Relaxed crystal structures

GdNiAl4 (Cmcm), relaxed in r2SCAN:
{"group": "Cmcm", "cell": {"a": 4.06, "b": 15.464, "c": 6.569}, "sites": [["Gd", "4c", 0, 0.3837, 0.25], ["Ni", "4c", 0, 0.7259, 0.25], ["Al", "4a", 0, 0, 0], ["Al", "4c", 0, 0.5779, 0.25], ["Al", "8f", 0, 0.1903, 0.053]]}

NiMnO3 (R-3), relaxed in r2SCAN:
{"group": "R-3", "cell": {"a": 4.88, "c": 13.519}, "sites": [["Ni", "6c", 0, 0, 0.145], ["Mn", "6c", 0, 0, 0.3444], ["O", "18f", 0.017, 0.3147, 0.2549]]}

Ga2O3 (R-3c), no spin, relaxed in r2SCAN:
{"group": "R-3c", "cell": {"a": 4.985, "c": 13.442}, "sites": [["Ga", "12c", 0, 0, 0.1446], ["O", "18e", 0.3036, 0, 0.25]]}

Ni2As2O7 (C2/m), relaxed in r2SCAN:
{"group": "C2/m", "cell": {"a": 6.435, "b": 8.488, "c": 4.74, "beta": 101.76}, "sites": [["Ni", "4g", 0, 0.3124, 0], ["As", "4i", 0.2391, 0, 0.4006], ["O", "2c", 0, 0, 0.5], ["O", "4i", 0.4032, 0, 0.7299], ["O", "8j", 0.2385, 0.1677, 0.2116]]}

CaMgGe3O8 (R-3m), no spin, relaxed in r2SCAN:
{"group": "R-3m", "cell": {"a": 5.78, "c": 16.919}, "sites": [["Ca", "3a", 0, 0, 0], ["Mg", "3b", 0, 0, 0.5], ["Ge", "9d", 0.5, 0, 0.5], ["O", "6c", 0, 0, 0.2267], ["O", "18h", 0.1555, 0.8445, 0.1076]]}

BiNiO3 (P21/c), relaxed in r2SCAN:
{"group": "P2_1/c", "cell": {"a": 5.318, "b": 5.551, "c": 9.283, "beta": 124.86}, "sites": [["Bi", "4e", 0.2487, 0.0573, 0.756], ["Ni", "2a", 0, 0, 0], ["Ni", "2d", 0.5, 0, 0.5], ["O", "4e", 0.1556, 0.2169, 0.4561], ["O", "4e", 0.2633, 0.694, 0.4677], ["O", "4e", 0.3234, 0.0258, 0.2432]]}

Gd3Ni7B2 (P63/mmc), relaxed in r2SCAN:
{"group": "P6_3/mmc", "cell": {"a": 5.083, "c": 14.214}, "sites": [["Gd", "2c", "1/3", "2/3", 0.25], ["Gd", "4f", "1/3", "2/3", 0.0315], ["Ni", "2a", 0, 0, 0], ["Ni", "12k", 0.1652, 0.3304, 0.6503], ["B", "2b", 0, 0, 0.25], ["B", "2d", "1/3", "2/3", 0.75]]}

Gd2Ni2Al (Immm), relaxed in r2SCAN:
{"group": "Immm", "cell": {"a": 4.172, "b": 5.379, "c": 8.435}, "sites": [["Gd", "4i", 0, 0, 0.2986], ["Ni", "4g", 0, 0.2624, 0], ["Al", "2b", 0, 0.5, 0.5]]}

GdNi3 (R-3m), relaxed in r2SCAN:
{"group": "R-3m", "cell": {"a": 4.949, "c": 24.212}, "sites": [["Gd", "3a", 0, 0, 0], ["Gd", "6c", 0, 0, 0.1384], ["Ni", "3b", 0, 0, 0.5], ["Ni", "6c", 0, 0, 0.3331], ["Ni", "18h", 0.1663, 0.8337, 0.2524]]}

Ba6Ni5O15 (R32), relaxed in r2SCAN:
{"group": "R32", "cell": {"a": 9.931, "c": 12.725}, "sites": [["Ba", "9d", 0.6493, 0, 0], ["Ba", "9e", 0.3356, 0, 0.5], ["Ni", "3a", 0, 0, 0], ["Ni", "6c", 0, 0, 0.21], ["Ni", "6c", 0, 0, 0.4049], ["O", "9e", 0.8565, 0, 0.5], ["O", "18f", 0.0075, 0.1497, 0.6867], ["O", "18f", 0.014, 0.8601, 0.1237]]}
